Relaxed crystal structures

Ir2Te2BrCl (Pmm2), relaxed in r2SCAN+rVV10:
{"group": "Pmm2", "cell": {"a": 3.806, "b": 5.224, "c": 7.376}, "sites": [["Ir", "1a", 0, 0, 0], ["Ir", "1d", 0.5, 0.5, 0.3099], ["Te", "1b", 0, 0.5, 0.0734], ["Te", "1c", 0.5, 0, 0.2351], ["Br", "1b", 0, 0.5, 0.5469], ["Cl", "1c", 0.5, 0, 0.7808]]}

PtTeSe (P3m1), relaxed in r2SCAN+rVV10:
{"group": "P3m1", "cell": {"a": 3.905, "c": 5.142}, "sites": [["Pt", "1a", 0, 0, 0], ["Te", "1b", "1/3", "2/3", 0.2697], ["Se", "1c", "2/3", "1/3", 0.7544]]}

PdTeSe (Cc), relaxed in r2SCAN+rVV10:
{"group": "Ia", "cell": {"a": 6.863, "b": 4.131, "c": 9.559, "beta": 92.72}, "sites": [["Pd", "4a", 0, 0.2471, 0], ["Te", "4a", 0.1872, 0.6991, 0.1449], ["Se", "4a", 0.8059, 0.8197, 0.8666]]}

PdTeS (Cc), relaxed in r2SCAN+rVV10:
{"group": "Ia", "cell": {"a": 6.734, "b": 4.183, "c": 9.131, "beta": 92.62}, "sites": [["Pd", "4a", 0, 0.2422, 0], ["Te", "4a", 0.1867, 0.6882, 0.1526], ["S", "4a", 0.798, 0.8486, 0.8692]]}

RhTeCl (Pmmn), relaxed in r2SCAN+rVV10:
{"group": "Pmmn", "origin": 1, "cell": {"a": 3.717, "b": 5.24, "c": 7.162}, "sites": [["Rh", "2a", 0, 0, 0.8378], ["Te", "2b", 0, 0.5, 0.9147], ["Cl", "2b", 0, 0.5, 0.3872]]}

Ir2Te2IBr (Pmm2), relaxed in r2SCAN+rVV10:
{"group": "Pmm2", "cell": {"a": 3.906, "b": 5.224, "c": 7.926}, "sites": [["Ir", "1a", 0, 0, 0], ["Ir", "1d", 0.5, 0.5, 0.2884], ["Te", "1b", 0, 0.5, 0.0698], ["Te", "1c", 0.5, 0, 0.2152], ["I", "1b", 0, 0.5, 0.5251], ["Br", "1c", 0.5, 0, 0.7821]]}

Ir2Te2ICl (Pmm2), relaxed in r2SCAN+rVV10:
{"group": "Pmm2", "cell": {"a": 3.87, "b": 5.221, "c": 7.737}, "sites": [["Ir", "1a", 0, 0, 0], ["Ir", "1d", 0.5, 0.5, 0.296], ["Te", "1b", 0, 0.5, 0.0704], ["Te", "1c", 0.5, 0, 0.2208], ["I", "1b", 0, 0.5, 0.5398], ["Cl", "1c", 0.5, 0, 0.7926]]}

IrTeI (P3m1), relaxed in r2SCAN+rVV10:
{"group": "P3m1", "cell": {"a": 3.926, "c": 6.268}, "sites": [["Ir", "1a", 0, 0, 0], ["Te", "1b", "1/3", "2/3", 0.2136], ["I", "1c", "2/3", "1/3", 0.753]]}
